Relaxed structures: I-42d ZnGeP2(100) on Pcca BiGaO3(001)

1 cell of ZnGeP2(100) on 2 of BiGaO3(001), with [010] along [100]; the film is strained by −0.4% and −3.7% in the plane and +2.0% along its normal. The learned potential PET-MAD placed the film on the substrate, for up to three pairs of terminations. DFT then relaxed up to 6 Å on each side of the interface, with the rest of the substrate held and the rest of the film rigid, and the same atoms of each slab alone.

The interface (16 Bi, 16 Ga, 18 Ge, 48 O, 36 P and 18 Zn atoms), relaxed in r2SCAN+rVV10:
152
Lattice="0 5.4134 0 -10.2863 0 0 0 0 60.48" pbc="T T F"
O -6.889 3.028 7.653
O -1.746 3.028 7.653
Bi -5.417 4.145 8.663
Bi -0.274 4.145 8.663
Ga -7.577 2.04 8.994
Ga -2.434 2.04 8.994
O -9.371 2.176 9.311
O -4.228 2.176 9.311
O -6.655 0.543 9.582
O -1.512 0.543 9.582
O -6.667 3.261 10.279
O -1.524 3.261 10.279
O -9.405 4.848 10.774
O -4.262 4.848 10.774
Bi -5.224 1.34 11.081
Bi -0.081 1.34 11.081
Ga -7.834 4.161 11.424
Ga -2.691 4.161 11.424
O -8.406 2.678 12.437
O -3.263 2.678 12.437
O -6.973 5.403 12.497
O -1.83 5.403 12.497
Ga -7.715 1.353 13.55
Ga -2.572 1.353 13.55
Bi -5.143 4.06 13.815
Bi 0 4.06 13.815
O -9.099 0.512 14.436
O -3.956 0.512 14.436
O -6.33 2.194 14.436
O -1.187 2.194 14.436
O -9.099 3.219 15.444
O -3.956 3.219 15.444
O -6.33 4.901 15.444
O -1.187 4.901 15.444
Bi -5.143 1.353 16.065
Bi 0 1.353 16.065
Ga -7.715 4.06 16.33
Ga -2.572 4.06 16.33
O -8.432 0 17.41
O -3.289 0 17.41
O -6.997 2.707 17.41
O -1.854 2.707 17.41
Ga -7.715 1.353 18.489
Ga -2.572 1.353 18.489
Bi -5.143 4.06 18.754
Bi 0 4.06 18.754
O -6.33 0.512 19.375
O -1.187 0.512 19.375
O -9.099 2.194 19.375
O -3.956 2.194 19.375
O -6.33 3.219 20.383
O -1.187 3.219 20.383
O -9.099 4.901 20.383
O -3.956 4.901 20.383
Bi -5.143 1.353 21.004
Bi 0 1.353 21.004
Ga -7.715 4.06 21.269
Ga -2.572 4.06 21.269
O -8.466 2.684 22.317
O -3.335 2.693 22.307
O -7.025 5.395 22.392
O -1.93 5.367 22.409
Ga -2.522 1.432 23.397
Ga -7.587 1.469 23.421
Bi -4.91 4.128 23.732
Bi -10.271 4.159 23.669
O -0.935 2.232 23.882
O -6.073 2.258 24.122
O -3.71 0.606 24.535
O -8.592 0.505 24.677
O -8.884 3.228 25.108
O -3.642 3.264 25.297
O -1.09 4.993 25.371
O -5.98 4.876 25.48
Ga -7.749 4.543 25.64
Bi -4.921 1.474 26.033
Bi -0.023 1.551 25.976
Ga -2.572 4.38 26.365
O -3.45 0.33 27.291
O -7.995 4.599 27.495
P -1.587 2.901 27.92
P -9.1 0.161 28.126
Zn -2.856 1.199 28.96
Ge -7.797 1.684 29.37
Ge -0.258 4.083 29.363
Zn -6.099 3.539 29.607
P -4.236 2.5 30.525
P -1.703 5.384 30.595
P -9.4 2.648 30.738
P -6.871 5.409 30.682
Ge -2.976 3.95 31.902
Ge -5.466 1.205 32.027
Zn -0.445 1.273 32.049
Zn -8.115 4.002 32.103
P -6.777 2.575 33.394
P -1.717 2.666 33.386
P -9.416 5.35 33.447
P -4.199 5.271 33.359
Ge -8.104 1.268 34.781
Zn -2.968 1.267 34.782
Zn -5.529 3.976 34.782
Ge -0.395 3.974 34.782
P -9.391 2.622 36.135
P -4.249 2.621 36.199
P -6.822 5.349 36.168
P -1.676 5.308 36.169
Ge -5.538 1.268 37.553
Zn -0.386 1.27 37.554
Zn -8.111 3.974 37.553
Ge -2.961 3.975 37.553
P -6.819 2.601 38.94
P -1.679 2.642 38.939
P -4.248 5.328 38.907
P -9.393 5.328 38.97
Ge -8.104 1.268 40.324
Zn -2.968 1.267 40.325
Zn -5.529 3.976 40.325
Ge -0.395 3.974 40.324
P -9.391 2.622 41.678
P -4.249 2.621 41.741
P -6.822 5.349 41.71
P -1.676 5.308 41.711
Ge -5.538 1.268 43.095
Zn -0.386 1.27 43.096
Zn -8.111 3.974 43.096
Ge -2.961 3.975 43.095
P -4.248 5.328 44.449
P -6.819 2.601 44.482
P -1.679 2.642 44.482
P -9.393 5.328 44.513
Ge -8.104 1.268 45.866
Zn -2.968 1.267 45.867
Zn -5.529 3.976 45.867
Ge -0.395 3.974 45.867
P -9.415 2.584 47.202
P -4.245 2.635 47.276
P -1.702 5.323 47.251
P -6.762 5.381 47.259
Zn -8.065 3.898 48.526
Ge -2.994 3.995 48.64
Ge -5.506 1.345 48.687
Zn -0.445 1.298 48.675
P -9.372 5.22 49.839
P -6.918 2.531 50.081
P -1.71 2.757 50.069
P -4.253 5.355 50.077
Zn -6.212 4.493 51.073
Zn -2.49 0.968 51.261
Ge -7.968 0.834 51.352
Ge -0.185 3.92 51.41
P -9.626 1.91 52.749
P -0.928 0.318 52.84

The strained slab of I-42d ZnGeP2(100) alone (18 Ge, 36 P and 18 Zn atoms), relaxed in r2SCAN+rVV10:
72
Lattice="0 5.4134 0 -10.2863 0 0 0 0 38.4" pbc="T T F"
P -0.944 2.19 6.697
P -9.654 0.587 6.795
Ge -0.214 4.009 8.128
Ge -7.976 1.669 8.175
Zn -2.493 1.564 8.298
Zn -6.225 3.431 8.448
P -4.266 2.581 9.438
P -6.923 5.397 9.438
P -1.707 5.185 9.474
P -9.367 2.718 9.678
Ge -5.512 1.17 10.835
Zn -0.436 1.236 10.849
Ge -3.014 3.942 10.88
Zn -8.063 4.044 11
P -4.257 5.296 12.247
P -6.771 2.55 12.257
P -1.713 2.609 12.265
P -9.427 5.347 12.319
Ge -8.116 1.253 13.656
Zn -2.98 1.252 13.657
Zn -5.541 3.961 13.657
Ge -0.408 3.959 13.657
P -9.404 2.606 15.01
P -6.834 5.333 15.043
P -1.688 5.292 15.044
P -4.262 2.606 15.074
Ge -5.551 1.252 16.428
Zn -0.398 1.254 16.429
Zn -8.123 3.958 16.429
Ge -2.973 3.959 16.428
P -6.831 2.585 17.815
P -1.691 2.627 17.814
P -9.405 5.312 17.845
P -4.261 5.313 17.782
Ge -8.116 1.253 19.199
Zn -2.98 1.252 19.2
Zn -5.541 3.961 19.2
Ge -0.408 3.959 19.199
P -9.404 2.606 20.553
P -4.262 2.606 20.616
P -6.834 5.333 20.585
P -1.688 5.292 20.586
Ge -5.551 1.252 21.971
Zn -0.398 1.254 21.971
Zn -8.123 3.958 21.971
Ge -2.973 3.959 21.97
P -4.261 5.313 23.324
P -6.831 2.585 23.358
P -1.691 2.627 23.357
P -9.405 5.312 23.388
Ge -8.116 1.253 24.741
Zn -2.98 1.252 24.742
Zn -5.541 3.961 24.743
Ge -0.408 3.959 24.742
P -9.428 2.569 26.077
P -1.714 5.307 26.126
P -6.774 5.365 26.134
P -4.258 2.619 26.151
Zn -8.078 3.882 27.401
Ge -3.007 3.98 27.515
Ge -5.519 1.329 27.562
Zn -0.457 1.282 27.551
P -9.385 5.204 28.714
P -1.722 2.741 28.944
P -6.931 2.515 28.956
P -4.265 5.34 28.952
Zn -6.224 4.477 29.948
Zn -2.503 0.952 30.136
Ge -7.98 0.818 30.227
Ge -0.198 3.904 30.285
P -9.639 1.895 31.624
P -0.941 0.302 31.715

The interface (16 Bi, 16 Ga, 18 Ge, 48 O, 36 P and 18 Zn atoms), relaxed in r2SCAN+rVV10:
152
Lattice="0 5.4134 0 -10.2863 0 0 0 0 60.48" pbc="T T F"
O -6.889 3.028 7.496
O -1.746 3.028 7.496
Bi -5.417 4.145 8.506
Bi -0.274 4.145 8.506
Ga -7.577 2.04 8.837
Ga -2.434 2.04 8.837
O -9.371 2.176 9.153
O -4.228 2.176 9.153
O -6.655 0.543 9.425
O -1.512 0.543 9.425
O -6.667 3.261 10.121
O -1.524 3.261 10.121
O -9.405 4.848 10.617
O -4.262 4.848 10.617
Bi -5.224 1.34 10.924
Bi -0.081 1.34 10.924
Ga -7.834 4.161 11.266
Ga -2.691 4.161 11.266
O -8.406 2.678 12.28
O -3.263 2.678 12.28
O -6.973 5.403 12.34
O -1.83 5.403 12.34
Ga -7.715 1.353 13.392
Ga -2.572 1.353 13.392
Bi -5.143 4.06 13.658
Bi 0 4.06 13.658
O -9.099 0.512 14.279
O -3.956 0.512 14.279
O -6.33 2.194 14.279
O -1.187 2.194 14.279
O -9.099 3.219 15.286
O -3.956 3.219 15.286
O -6.33 4.901 15.286
O -1.187 4.901 15.286
Bi -5.143 1.353 15.908
Bi 0 1.353 15.908
Ga -7.715 4.06 16.173
Ga -2.572 4.06 16.173
O -8.432 0 17.252
O -3.289 0 17.252
O -6.997 2.707 17.252
O -1.854 2.707 17.252
Ga -7.715 1.353 18.331
Ga -2.572 1.353 18.331
Bi -5.143 4.06 18.596
Bi 0 4.06 18.596
O -6.33 0.512 19.218
O -1.187 0.512 19.218
O -9.099 2.194 19.218
O -3.956 2.194 19.218
O -6.33 3.219 20.225
O -1.187 3.219 20.225
O -9.099 4.901 20.225
O -3.956 4.901 20.225
Bi -5.143 1.353 20.847
Bi 0 1.353 20.847
Ga -7.715 4.06 21.112
Ga -2.572 4.06 21.112
O -8.482 2.687 22.145
O -3.289 2.683 22.148
O -1.854 5.377 22.225
O -7.071 5.365 22.269
Ga -2.495 1.436 23.239
Ga -7.607 1.473 23.245
Bi -10.242 4.051 23.488
Bi -5.116 4.025 23.663
O -6.101 2.157 23.963
O -0.924 2.156 23.952
O -8.787 0.535 24.394
O -3.622 0.543 24.361
O -8.86 3.212 24.994
O -3.608 3.239 25.105
O -0.897 4.908 25.279
O -6.07 4.745 25.445
Ga -7.851 4.664 25.476
Ga -2.715 4.779 25.487
Bi -10.143 1.484 25.911
Bi -4.778 1.634 26.46
O -8.53 0.131 26.963
O -3.197 0.307 26.982
Zn -2.522 4.718 28.515
Ge -7.81 4.882 28.49
P -3.775 2.931 28.934
P -6.029 0.619 28.975
P -9.04 3.083 29.021
P -0.835 0.623 29.187
Zn -7.566 1.821 30.429
Ge -2.387 1.821 30.441
Zn -4.946 4.462 30.387
Ge -10.153 4.471 30.57
P -3.661 0.435 31.814
P -6.243 3.144 31.847
P -8.79 0.4 31.866
P -1.165 3.137 31.894
Zn -10.102 1.774 33.232
Ge -4.952 1.771 33.202
Ge -7.515 4.485 33.237
Zn -2.414 4.526 33.259
P -6.245 0.431 34.583
P -1.101 0.431 34.646
P -3.674 3.117 34.616
P -8.815 3.159 34.615
Zn -7.526 1.783 36.001
Ge -2.39 1.784 36
Ge -10.098 4.49 36.001
Zn -4.965 4.492 36.001
P -8.818 0.41 37.387
P -3.672 0.452 37.387
P -6.244 3.137 37.418
P -1.102 3.138 37.354
Zn -10.108 1.785 38.772
Ge -4.955 1.784 38.772
Ge -7.533 4.491 38.772
Zn -2.382 4.49 38.772
P -6.245 0.431 40.125
P -1.101 0.431 40.189
P -3.674 3.117 40.159
P -8.815 3.159 40.158
Zn -7.526 1.783 41.544
Ge -2.39 1.784 41.543
Ge -10.098 4.49 41.543
Zn -4.965 4.492 41.544
P -8.818 0.41 42.93
P -3.672 0.452 42.929
P -1.102 3.138 42.897
P -6.244 3.137 42.96
Zn -10.108 1.785 44.315
Ge -4.955 1.784 44.314
Ge -7.533 4.491 44.314
Zn -2.382 4.49 44.315
P -6.245 0.431 45.668
P -1.101 0.431 45.731
P -3.674 3.117 45.701
P -8.815 3.159 45.7
Zn -7.478 1.842 47.045
Ge -2.414 1.753 47.099
Ge -10.113 4.483 47.089
Zn -4.936 4.518 47.116
P -8.792 0.479 48.355
P -1.121 3.095 48.437
P -6.236 3.155 48.5
P -3.654 0.441 48.562
Ge -7.543 4.582 49.761
Zn -10.107 1.702 49.854
Ge -4.953 1.848 49.937
Zn -2.438 4.334 49.947
P -9.243 3.609 51.065
P -0.492 5.249 51.173
P -6.513 0.64 51.27
P -3.504 2.844 51.45
Zn -4.971 4.475 51.646
Ge -9.384 4.982 52.971

The strained slab of I-42d ZnGeP2(100) alone (18 Ge, 36 P and 18 Zn atoms), relaxed in r2SCAN+rVV10:
72
Lattice="0 5.4134 0 -10.2863 0 0 0 0 40.32" pbc="T T F"
Ge -8.429 5.193 7.426
Zn -2.433 4.501 8.632
P -3.9 2.868 8.868
P -0.898 0.666 9.064
P -6.898 5.272 9.131
P -8.421 3.66 9.245
Ge -2.441 1.897 10.392
Zn -4.926 4.371 10.391
Zn -7.559 1.731 10.479
Ge -10.135 4.611 10.558
P -3.732 0.485 11.759
P -1.161 3.201 11.823
P -6.266 3.135 11.874
P -8.894 0.513 11.957
Ge -4.98 1.791 13.228
Ge -7.568 4.521 13.232
Zn -2.462 4.556 13.214
Zn -10.206 1.881 13.279
P -6.29 0.465 14.588
P -8.86 3.193 14.62
P -3.719 3.151 14.621
P -1.146 0.465 14.651
Zn -7.571 1.817 16.006
Ge -2.434 1.818 16.005
Ge -10.143 4.525 16.005
Zn -5.009 4.526 16.006
P -8.862 0.444 17.392
P -3.716 0.486 17.392
P -6.289 3.171 17.423
P -1.147 3.172 17.359
Zn -10.152 1.82 18.777
Ge -5 1.818 18.777
Ge -7.578 4.525 18.776
Zn -2.427 4.524 18.777
P -6.29 0.465 20.13
P -1.146 0.465 20.194
P -8.86 3.193 20.163
P -3.719 3.151 20.164
Zn -7.571 1.817 21.549
Ge -2.434 1.818 21.548
Ge -10.143 4.525 21.548
Zn -5.009 4.526 21.549
P -8.862 0.444 22.935
P -3.716 0.486 22.934
P -1.147 3.172 22.901
P -6.289 3.171 22.965
Zn -10.152 1.82 24.32
Ge -5 1.818 24.319
Ge -7.578 4.525 24.319
Zn -2.427 4.524 24.32
P -6.29 0.465 25.673
P -1.146 0.465 25.736
P -8.86 3.193 25.705
P -3.719 3.151 25.706
Zn -7.523 1.876 27.05
Ge -2.459 1.787 27.104
Ge -10.158 4.517 27.094
Zn -4.98 4.552 27.12
P -8.837 0.513 28.36
P -1.165 3.129 28.442
P -6.281 3.189 28.504
P -3.699 0.476 28.567
Ge -7.588 4.616 29.765
Zn -10.151 1.736 29.859
Ge -4.998 1.882 29.942
Zn -2.483 4.368 29.952
P -9.288 3.643 31.07
P -0.536 5.283 31.178
P -6.558 0.674 31.274
P -3.549 2.878 31.455
Zn -5.016 4.509 31.651
Ge -9.429 5.016 32.976
